Relaxed structures from a DFT study of HBr adsorbed on bare Rh(111)

They can include metastable forms and reference structures, such as a clean host or a free molecule. Learned potentials proposed many of the starting structures, and made any amorphous part.

A slab (BrHRh64), relaxed in r2SCAN+rVV10 with the first 32 atoms held:
66
Lattice="10.7142 0 0 -5.3571 9.2788 0 0 0 23" pbc="T T F"
Rh 0 1.546 5
Rh 2.679 1.546 5
Rh 5.357 1.546 5
Rh 8.036 1.546 5
Rh -1.339 3.866 5
Rh 1.339 3.866 5
Rh 4.018 3.866 5
Rh 6.696 3.866 5
Rh -2.679 6.186 5
Rh 0 6.186 5
Rh 2.679 6.186 5
Rh 5.357 6.186 5
Rh -4.018 8.506 5
Rh -1.339 8.506 5
Rh 1.339 8.506 5
Rh 4.018 8.506 5
Rh 1.339 0.773 7.187
Rh 4.018 0.773 7.187
Rh 6.696 0.773 7.187
Rh 9.375 0.773 7.187
Rh 0 3.093 7.187
Rh 2.679 3.093 7.187
Rh 5.357 3.093 7.187
Rh 8.036 3.093 7.187
Rh -1.339 5.413 7.187
Rh 1.339 5.413 7.187
Rh 4.018 5.413 7.187
Rh 6.696 5.413 7.187
Rh -2.679 7.732 7.187
Rh 0 7.732 7.187
Rh 2.679 7.732 7.187
Rh 5.357 7.732 7.187
Rh -0.002 0.004 9.323
Rh 2.677 0 9.33
Rh 5.357 0.002 9.328
Rh -1.342 2.324 9.336
Rh 4.015 2.325 9.335
Rh 6.696 2.32 9.334
Rh 0.001 4.644 9.34
Rh 2.67 4.646 9.338
Rh 5.349 4.643 9.336
Rh 8.034 4.639 9.331
Rh 1.334 6.959 9.347
Rh 6.692 6.961 9.331
Rh 2.673 9.277 9.342
Rh 1.34 2.335 9.356
Rh -1.324 6.951 9.358
Rh 3.995 6.953 9.371
Rh -0.003 1.541 11.481
Rh 2.682 1.534 11.486
Rh 5.351 1.554 11.486
Rh 8.03 1.566 11.491
Rh 1.335 3.812 11.516
Rh -1.379 3.856 11.486
Rh 4.045 3.853 11.487
Rh 6.691 3.871 11.487
Rh -2.7 6.193 11.486
Rh -0.062 6.208 11.536
Rh 5.376 6.183 11.493
Rh -4.02 8.509 11.482
Rh -1.351 8.518 11.486
Rh 4.053 8.534 11.508
Rh 1.305 8.561 11.516
Rh 2.713 6.179 11.562
H 2.702 7.837 12.453
Br 1.243 5.311 13.514

A slab (BrHRh64), relaxed in r2SCAN+rVV10 with the first 32 atoms held:
66
Lattice="10.7142 0 0 -5.3571 9.2788 0 0 0 23" pbc="T T F"
Rh 0 1.546 5
Rh 2.679 1.546 5
Rh 5.357 1.546 5
Rh 8.036 1.546 5
Rh -1.339 3.866 5
Rh 1.339 3.866 5
Rh 4.018 3.866 5
Rh 6.696 3.866 5
Rh -2.679 6.186 5
Rh 0 6.186 5
Rh 2.679 6.186 5
Rh 5.357 6.186 5
Rh -4.018 8.506 5
Rh -1.339 8.506 5
Rh 1.339 8.506 5
Rh 4.018 8.506 5
Rh 1.339 0.773 7.187
Rh 4.018 0.773 7.187
Rh 6.696 0.773 7.187
Rh 9.375 0.773 7.187
Rh 0 3.093 7.187
Rh 2.679 3.093 7.187
Rh 5.357 3.093 7.187
Rh 8.036 3.093 7.187
Rh -1.339 5.413 7.187
Rh 1.339 5.413 7.187
Rh 4.018 5.413 7.187
Rh 6.696 5.413 7.187
Rh -2.679 7.732 7.187
Rh 0 7.732 7.187
Rh 2.679 7.732 7.187
Rh 5.357 7.732 7.187
Rh 10.711 0 9.331
Rh 1.337 2.318 9.325
Rh 4.017 2.322 9.334
Rh 6.69 2.319 9.333
Rh 9.371 2.323 9.33
Rh -2.679 4.643 9.335
Rh 2.672 4.646 9.341
Rh 5.352 4.64 9.334
Rh -1.338 6.963 9.339
Rh 1.334 6.964 9.345
Rh 4.012 6.959 9.331
Rh 6.695 6.957 9.333
Rh -0.002 9.275 9.338
Rh 0.001 4.664 9.373
Rh -2.668 9.27 9.354
Rh 2.662 9.27 9.361
Rh -0.01 1.545 11.483
Rh 2.662 1.557 11.483
Rh 5.351 1.584 11.487
Rh 8.038 1.557 11.484
Rh -1.364 3.85 11.49
Rh 1.34 3.821 11.507
Rh 4.024 3.862 11.492
Rh 6.692 3.868 11.486
Rh -2.718 6.17 11.487
Rh 2.728 6.18 11.512
Rh 5.353 6.187 11.486
Rh -4.042 8.509 11.487
Rh -1.399 8.543 11.519
Rh 1.372 8.547 11.533
Rh 4.022 8.506 11.486
Rh -0.034 6.16 11.566
H 1.366 5.341 12.454
Br -0.062 7.859 13.516

A slab (BrHRh64), relaxed in r2SCAN+rVV10 with the first 32 atoms held:
66
Lattice="10.7142 0 0 -5.3571 9.2788 0 0 0 23" pbc="T T F"
Rh 0 1.546 5
Rh 2.679 1.546 5
Rh 5.357 1.546 5
Rh 8.036 1.546 5
Rh -1.339 3.866 5
Rh 1.339 3.866 5
Rh 4.018 3.866 5
Rh 6.696 3.866 5
Rh -2.679 6.186 5
Rh 0 6.186 5
Rh 2.679 6.186 5
Rh 5.357 6.186 5
Rh -4.018 8.506 5
Rh -1.339 8.506 5
Rh 1.339 8.506 5
Rh 4.018 8.506 5
Rh 1.339 0.773 7.187
Rh 4.018 0.773 7.187
Rh 6.696 0.773 7.187
Rh 9.375 0.773 7.187
Rh 0 3.093 7.187
Rh 2.679 3.093 7.187
Rh 5.357 3.093 7.187
Rh 8.036 3.093 7.187
Rh -1.339 5.413 7.187
Rh 1.339 5.413 7.187
Rh 4.018 5.413 7.187
Rh 6.696 5.413 7.187
Rh -2.679 7.732 7.187
Rh 0 7.732 7.187
Rh 2.679 7.732 7.187
Rh 5.357 7.732 7.187
Rh 2.676 0 9.334
Rh 5.352 0 9.334
Rh 8.03 0.002 9.333
Rh 10.71 0.003 9.336
Rh -1.343 2.325 9.335
Rh 1.333 2.326 9.336
Rh 4.014 2.322 9.336
Rh 6.691 2.323 9.336
Rh -2.681 4.644 9.335
Rh 2.671 4.644 9.335
Rh 5.353 4.642 9.336
Rh -4.019 6.961 9.335
Rh 4.01 6.962 9.336
Rh -0.005 4.649 9.353
Rh -1.337 6.958 9.354
Rh 1.33 6.959 9.351
Rh -0.008 1.549 11.491
Rh 2.67 1.552 11.489
Rh 5.349 1.552 11.492
Rh 8.027 1.551 11.491
Rh -1.356 3.857 11.486
Rh 1.34 3.855 11.487
Rh 4.011 3.869 11.491
Rh 6.686 3.869 11.492
Rh -2.708 6.188 11.487
Rh 2.689 6.19 11.486
Rh 5.348 6.191 11.489
Rh -4.03 8.512 11.49
Rh -1.356 8.529 11.487
Rh 1.339 8.526 11.483
Rh 4.011 8.511 11.492
Rh -0.01 6.191 11.571
Br -0.027 6.212 14.14
H 0.688 7.451 14.301

A slab (BrHRh64), relaxed in r2SCAN+rVV10 with the first 32 atoms held:
66
Lattice="10.7142 0 0 -5.3571 9.2788 0 0 0 23" pbc="T T F"
Rh 0 1.546 5
Rh 2.679 1.546 5
Rh 5.357 1.546 5
Rh 8.036 1.546 5
Rh -1.339 3.866 5
Rh 1.339 3.866 5
Rh 4.018 3.866 5
Rh 6.696 3.866 5
Rh -2.679 6.186 5
Rh 0 6.186 5
Rh 2.679 6.186 5
Rh 5.357 6.186 5
Rh -4.018 8.506 5
Rh -1.339 8.506 5
Rh 1.339 8.506 5
Rh 4.018 8.506 5
Rh 1.339 0.773 7.187
Rh 4.018 0.773 7.187
Rh 6.696 0.773 7.187
Rh 9.375 0.773 7.187
Rh 0 3.093 7.187
Rh 2.679 3.093 7.187
Rh 5.357 3.093 7.187
Rh 8.036 3.093 7.187
Rh -1.339 5.413 7.187
Rh 1.339 5.413 7.187
Rh 4.018 5.413 7.187
Rh 6.696 5.413 7.187
Rh -2.679 7.732 7.187
Rh 0 7.732 7.187
Rh 2.679 7.732 7.187
Rh 5.357 7.732 7.187
Rh 2.674 -0.001 9.335
Rh 5.351 0.001 9.335
Rh 8.031 0.003 9.336
Rh 10.712 0 9.335
Rh 1.335 2.322 9.336
Rh 4.013 2.322 9.337
Rh 6.693 2.324 9.334
Rh 9.369 2.325 9.335
Rh -2.683 4.647 9.35
Rh -0.007 4.644 9.334
Rh 2.674 4.642 9.336
Rh 5.355 4.644 9.334
Rh 1.331 6.962 9.336
Rh 4.017 6.961 9.335
Rh -4.016 6.958 9.354
Rh -1.351 6.958 9.354
Rh 8.028 1.549 11.492
Rh -0.009 1.552 11.489
Rh 2.671 1.554 11.492
Rh 5.35 1.551 11.491
Rh -1.337 3.854 11.485
Rh 1.333 3.87 11.491
Rh 4.009 3.87 11.491
Rh 6.68 3.856 11.483
Rh 0.011 6.191 11.487
Rh 2.67 6.191 11.488
Rh 5.329 6.189 11.487
Rh -4.035 8.531 11.488
Rh -1.339 8.526 11.485
Rh 1.333 8.512 11.491
Rh 4.007 8.512 11.49
Rh -2.686 6.193 11.571
Br -2.713 6.188 14.14
H 7.852 4.768 14.309

A slab (BrHRh64), relaxed in rev-vdW-DF2 with the first 32 atoms held:
66
Lattice="10.7806 0 0 -5.3903 9.3363 0 0 0 23.1426" pbc="T T F"
Rh 0 1.556 5.031
Rh 2.696 1.556 5.031
Rh 5.39 1.556 5.031
Rh 8.086 1.556 5.031
Rh -1.347 3.89 5.031
Rh 1.347 3.89 5.031
Rh 4.043 3.89 5.031
Rh 6.737 3.89 5.031
Rh -2.696 6.224 5.031
Rh 0 6.224 5.031
Rh 2.696 6.224 5.031
Rh 5.39 6.224 5.031
Rh -4.043 8.559 5.031
Rh -1.347 8.559 5.031
Rh 1.347 8.559 5.031
Rh 4.043 8.559 5.031
Rh 1.347 0.778 7.232
Rh 4.043 0.778 7.232
Rh 6.737 0.778 7.232
Rh 9.433 0.778 7.232
Rh 0 3.112 7.232
Rh 2.696 3.112 7.232
Rh 5.39 3.112 7.232
Rh 8.086 3.112 7.232
Rh -1.347 5.447 7.232
Rh 1.347 5.447 7.232
Rh 4.043 5.447 7.232
Rh 6.738 5.447 7.232
Rh -2.696 7.78 7.232
Rh 0 7.78 7.232
Rh 2.696 7.78 7.232
Rh 5.39 7.78 7.232
Rh 2.691 0.001 9.395
Rh 5.385 0.001 9.394
Rh 8.079 0.002 9.393
Rh 10.775 0.003 9.396
Rh 1.341 2.34 9.396
Rh 4.037 2.337 9.396
Rh 6.732 2.338 9.397
Rh 9.428 2.339 9.395
Rh -0.006 4.678 9.412
Rh 2.687 4.673 9.395
Rh 5.385 4.671 9.397
Rh 8.082 4.673 9.395
Rh -4.045 7.005 9.395
Rh -1.346 7.002 9.414
Rh 1.337 7.002 9.411
Rh 4.034 7.006 9.396
Rh -0.009 1.559 11.563
Rh 2.686 1.561 11.561
Rh 5.382 1.562 11.564
Rh 8.077 1.561 11.563
Rh -1.364 3.882 11.558
Rh 1.348 3.88 11.559
Rh 4.036 3.893 11.563
Rh 6.727 3.894 11.564
Rh -2.724 6.227 11.559
Rh -0.01 6.23 11.639
Rh 2.704 6.228 11.558
Rh 5.381 6.23 11.561
Rh -4.054 8.565 11.562
Rh -1.364 8.582 11.558
Rh 1.346 8.578 11.556
Rh 4.035 8.564 11.564
Br -0.032 6.237 14.234
H 0.565 7.553 14.393

A slab (BrHRh64), relaxed in vdW-DF2 with the first 32 atoms held:
66
Lattice="11.1738 0 0 -5.5869 9.6768 0 0 0 23.9867" pbc="T T F"
Rh 0 1.612 5.214
Rh 2.794 1.612 5.214
Rh 5.587 1.612 5.214
Rh 8.381 1.612 5.214
Rh -1.396 4.032 5.214
Rh 1.396 4.032 5.214
Rh 4.19 4.032 5.214
Rh 6.983 4.032 5.214
Rh -2.794 6.451 5.214
Rh 0 6.451 5.214
Rh 2.794 6.451 5.214
Rh 5.587 6.451 5.214
Rh -4.19 8.871 5.214
Rh -1.396 8.871 5.214
Rh 1.396 8.871 5.214
Rh 4.19 8.871 5.214
Rh 1.396 0.806 7.495
Rh 4.19 0.806 7.495
Rh 6.983 0.806 7.495
Rh 9.777 0.806 7.495
Rh 0 3.226 7.495
Rh 2.794 3.226 7.495
Rh 5.587 3.226 7.495
Rh 8.381 3.226 7.495
Rh -1.396 5.645 7.495
Rh 1.396 5.645 7.495
Rh 4.19 5.645 7.495
Rh 6.983 5.645 7.495
Rh -2.794 8.064 7.495
Rh 0 8.064 7.495
Rh 2.794 8.064 7.495
Rh 5.587 8.064 7.495
Rh 2.789 0.001 9.733
Rh 5.582 0.001 9.733
Rh 8.375 0.003 9.732
Rh 11.169 0.003 9.734
Rh 1.39 2.424 9.734
Rh 4.185 2.422 9.735
Rh 6.978 2.423 9.736
Rh 9.772 2.423 9.733
Rh 2.786 4.843 9.733
Rh 5.581 4.841 9.736
Rh 8.377 4.843 9.734
Rh 1.386 7.258 9.749
Rh 4.183 7.261 9.734
Rh 6.981 7.261 9.733
Rh -0.005 4.848 9.75
Rh -1.396 7.257 9.751
Rh -0.008 1.616 11.983
Rh 2.785 1.618 11.982
Rh 5.579 1.619 11.984
Rh 8.372 1.618 11.984
Rh -1.413 4.024 11.977
Rh 1.397 4.023 11.977
Rh 4.184 4.036 11.984
Rh 6.974 4.036 11.984
Rh -2.82 6.454 11.978
Rh -0.01 6.457 12.05
Rh 2.801 6.456 11.977
Rh 5.578 6.457 11.982
Rh -4.201 8.877 11.982
Rh -1.411 8.892 11.977
Rh 1.396 8.889 11.975
Rh 4.183 8.876 11.983
Br -0.041 6.419 14.985
H 0.62 7.688 15.188

A slab (BrHRh64), relaxed in RPBE with the first 32 atoms held:
66
Lattice="10.8985 0 0 -5.4492 9.4384 0 0 0 23.3956" pbc="T T F"
Rh 0 1.573 5.086
Rh 2.725 1.573 5.086
Rh 5.449 1.573 5.086
Rh 8.174 1.573 5.086
Rh -1.362 3.933 5.086
Rh 1.362 3.933 5.086
Rh 4.087 3.933 5.086
Rh 6.811 3.933 5.086
Rh -2.725 6.292 5.086
Rh 0 6.292 5.086
Rh 2.725 6.292 5.086
Rh 5.449 6.292 5.086
Rh -4.087 8.652 5.086
Rh -1.362 8.652 5.086
Rh 1.362 8.652 5.086
Rh 4.087 8.652 5.086
Rh 1.362 0.786 7.311
Rh 4.087 0.786 7.311
Rh 6.811 0.786 7.311
Rh 9.536 0.786 7.311
Rh 0 3.146 7.311
Rh 2.725 3.146 7.311
Rh 5.449 3.146 7.311
Rh 8.174 3.146 7.311
Rh -1.362 5.506 7.311
Rh 1.362 5.506 7.311
Rh 4.087 5.506 7.311
Rh 6.811 5.506 7.311
Rh -2.725 7.865 7.311
Rh 0 7.865 7.311
Rh 2.725 7.865 7.311
Rh 5.449 7.865 7.311
Rh 2.72 0.002 9.493
Rh 5.443 0.002 9.494
Rh 8.167 0.003 9.493
Rh 10.893 0.004 9.495
Rh 1.355 2.365 9.494
Rh 4.081 2.364 9.495
Rh 6.805 2.364 9.496
Rh 9.531 2.365 9.494
Rh -0.006 4.729 9.511
Rh 2.717 4.724 9.494
Rh 5.443 4.723 9.496
Rh 8.169 4.724 9.494
Rh -1.362 7.079 9.511
Rh 1.35 7.079 9.512
Rh 4.078 7.082 9.495
Rh 6.808 7.082 9.495
Rh -0.009 1.577 11.684
Rh 2.715 1.579 11.683
Rh 5.44 1.58 11.685
Rh 8.165 1.579 11.684
Rh -1.379 3.927 11.678
Rh 1.362 3.925 11.68
Rh 4.08 3.937 11.685
Rh 6.801 3.937 11.684
Rh -2.75 6.296 11.68
Rh 2.731 6.296 11.68
Rh 5.44 6.298 11.683
Rh -4.098 8.659 11.684
Rh -1.377 8.674 11.679
Rh 1.359 8.671 11.677
Rh 4.079 8.658 11.684
Rh -0.008 6.3 11.767
Br -0.018 6.203 14.585
H -0.1 7.61 14.885

A slab (BrHRh64), relaxed in rev-vdW-DF2 with the first 32 atoms held:
66
Lattice="10.7806 0 0 -5.3903 9.3363 0 0 0 23.1426" pbc="T T F"
Rh 0 1.556 5.031
Rh 2.696 1.556 5.031
Rh 5.39 1.556 5.031
Rh 8.086 1.556 5.031
Rh -1.347 3.89 5.031
Rh 1.347 3.89 5.031
Rh 4.043 3.89 5.031
Rh 6.737 3.89 5.031
Rh -2.696 6.224 5.031
Rh 0 6.224 5.031
Rh 2.696 6.224 5.031
Rh 5.39 6.224 5.031
Rh -4.043 8.559 5.031
Rh -1.347 8.559 5.031
Rh 1.347 8.559 5.031
Rh 4.043 8.559 5.031
Rh 1.347 0.778 7.232
Rh 4.043 0.778 7.232
Rh 6.737 0.778 7.232
Rh 9.433 0.778 7.232
Rh 0 3.112 7.232
Rh 2.696 3.112 7.232
Rh 5.39 3.112 7.232
Rh 8.086 3.112 7.232
Rh -1.347 5.447 7.232
Rh 1.347 5.447 7.232
Rh 4.043 5.447 7.232
Rh 6.738 5.447 7.232
Rh -2.696 7.78 7.232
Rh 0 7.78 7.232
Rh 2.696 7.78 7.232
Rh 5.39 7.78 7.232
Rh 2.695 0.002 9.391
Rh 5.383 0.002 9.402
Rh 8.08 0.004 9.389
Rh 10.777 0.002 9.391
Rh -1.353 2.35 9.417
Rh 1.344 2.339 9.395
Rh 4.04 2.335 9.394
Rh 6.733 2.337 9.396
Rh -2.697 4.673 9.401
Rh -0.009 4.674 9.398
Rh 2.687 4.67 9.396
Rh 5.387 4.669 9.392
Rh -4.033 6.996 9.414
Rh -1.353 7.004 9.403
Rh 1.329 7 9.418
Rh 4.039 7.005 9.39
Rh -0.003 1.546 11.558
Rh 2.675 1.565 11.558
Rh 5.381 1.588 11.593
Rh 8.088 1.555 11.553
Rh -1.351 3.844 11.593
Rh 1.372 3.877 11.558
Rh 4.038 3.895 11.558
Rh 6.701 3.881 11.559
Rh 0.036 6.233 11.587
Rh 2.703 6.229 11.559
Rh 5.368 6.231 11.557
Rh -2.751 6.254 11.598
Rh -4.057 8.573 11.558
Rh -1.38 8.585 11.591
Rh 1.379 8.553 11.593
Rh 4.039 8.563 11.558
H 5.409 -0.001 12.549
Br -1.366 5.45 13.569

A slab (BrHRh64), relaxed in vdW-DF2 with the first 32 atoms held:
66
Lattice="11.1738 0 0 -5.5869 9.6768 0 0 0 23.9867" pbc="T T F"
Rh 0 1.612 5.214
Rh 2.794 1.612 5.214
Rh 5.587 1.612 5.214
Rh 8.381 1.612 5.214
Rh -1.396 4.032 5.214
Rh 1.396 4.032 5.214
Rh 4.19 4.032 5.214
Rh 6.983 4.032 5.214
Rh -2.794 6.451 5.214
Rh 0 6.451 5.214
Rh 2.794 6.451 5.214
Rh 5.587 6.451 5.214
Rh -4.19 8.871 5.214
Rh -1.396 8.871 5.214
Rh 1.396 8.871 5.214
Rh 4.19 8.871 5.214
Rh 1.396 0.806 7.495
Rh 4.19 0.806 7.495
Rh 6.983 0.806 7.495
Rh 9.777 0.806 7.495
Rh 0 3.226 7.495
Rh 2.794 3.226 7.495
Rh 5.587 3.226 7.495
Rh 8.381 3.226 7.495
Rh -1.396 5.645 7.495
Rh 1.396 5.645 7.495
Rh 4.19 5.645 7.495
Rh 6.983 5.645 7.495
Rh -2.794 8.064 7.495
Rh 0 8.064 7.495
Rh 2.794 8.064 7.495
Rh 5.587 8.064 7.495
Rh 2.795 0.002 9.728
Rh 5.58 0.001 9.74
Rh 8.375 0.003 9.725
Rh 11.171 0.002 9.729
Rh 1.393 2.424 9.731
Rh 4.189 2.419 9.731
Rh 6.978 2.422 9.735
Rh -2.795 4.843 9.742
Rh -0.009 4.845 9.736
Rh 2.785 4.841 9.734
Rh 5.585 4.839 9.729
Rh -1.402 7.259 9.744
Rh 4.187 7.26 9.726
Rh -1.402 2.441 9.763
Rh -4.173 7.247 9.761
Rh 1.373 7.252 9.765
Rh -0.001 1.6 11.977
Rh 2.773 1.623 11.976
Rh 8.384 1.609 11.972
Rh 5.574 1.654 12.022
Rh -1.399 3.971 12.018
Rh 1.427 4.017 11.973
Rh 4.187 4.036 11.978
Rh 6.94 4.019 11.974
Rh -2.861 6.488 12.025
Rh 0.049 6.462 12.008
Rh 2.804 6.456 11.979
Rh 5.561 6.456 11.977
Rh -4.203 8.889 11.978
Rh -1.439 8.901 12.014
Rh 1.44 8.861 12.022
Rh 4.188 8.875 11.976
H 0.027 9.673 12.921
Br -1.423 5.65 14.105

A slab (BrHRh64), relaxed in RPBE with the first 32 atoms held:
66
Lattice="10.8985 0 0 -5.4492 9.4384 0 0 0 23.3956" pbc="T T F"
Rh 0 1.573 5.086
Rh 2.725 1.573 5.086
Rh 5.449 1.573 5.086
Rh 8.174 1.573 5.086
Rh -1.362 3.933 5.086
Rh 1.362 3.933 5.086
Rh 4.087 3.933 5.086
Rh 6.811 3.933 5.086
Rh -2.725 6.292 5.086
Rh 0 6.292 5.086
Rh 2.725 6.292 5.086
Rh 5.449 6.292 5.086
Rh -4.087 8.652 5.086
Rh -1.362 8.652 5.086
Rh 1.362 8.652 5.086
Rh 4.087 8.652 5.086
Rh 1.362 0.786 7.311
Rh 4.087 0.786 7.311
Rh 6.811 0.786 7.311
Rh 9.536 0.786 7.311
Rh 0 3.146 7.311
Rh 2.725 3.146 7.311
Rh 5.449 3.146 7.311
Rh 8.174 3.146 7.311
Rh -1.362 5.506 7.311
Rh 1.362 5.506 7.311
Rh 4.087 5.506 7.311
Rh 6.811 5.506 7.311
Rh -2.725 7.865 7.311
Rh 0 7.865 7.311
Rh 2.725 7.865 7.311
Rh 5.449 7.865 7.311
Rh 2.726 0.002 9.491
Rh 5.442 0.001 9.502
Rh 8.169 0.003 9.489
Rh 10.895 0.002 9.491
Rh -1.366 2.378 9.52
Rh 1.36 2.364 9.494
Rh 4.085 2.36 9.493
Rh 6.807 2.362 9.496
Rh -2.726 4.724 9.502
Rh -0.008 4.725 9.499
Rh 2.717 4.721 9.495
Rh 5.447 4.719 9.492
Rh -4.073 7.07 9.517
Rh -1.367 7.08 9.504
Rh 1.342 7.074 9.52
Rh 4.083 7.081 9.489
Rh -0.001 1.562 11.68
Rh 2.705 1.582 11.68
Rh 5.441 1.603 11.718
Rh 8.179 1.571 11.675
Rh -1.365 3.886 11.722
Rh 1.39 3.918 11.68
Rh 4.084 3.936 11.681
Rh 6.772 3.921 11.68
Rh -2.778 6.321 11.726
Rh 0.037 6.298 11.715
Rh 2.734 6.298 11.681
Rh 5.427 6.298 11.679
Rh 1.393 8.647 11.718
Rh -4.099 8.665 11.68
Rh -1.392 8.681 11.715
Rh 4.083 8.655 11.68
H 5.469 0.002 12.652
Br -1.381 5.505 13.731
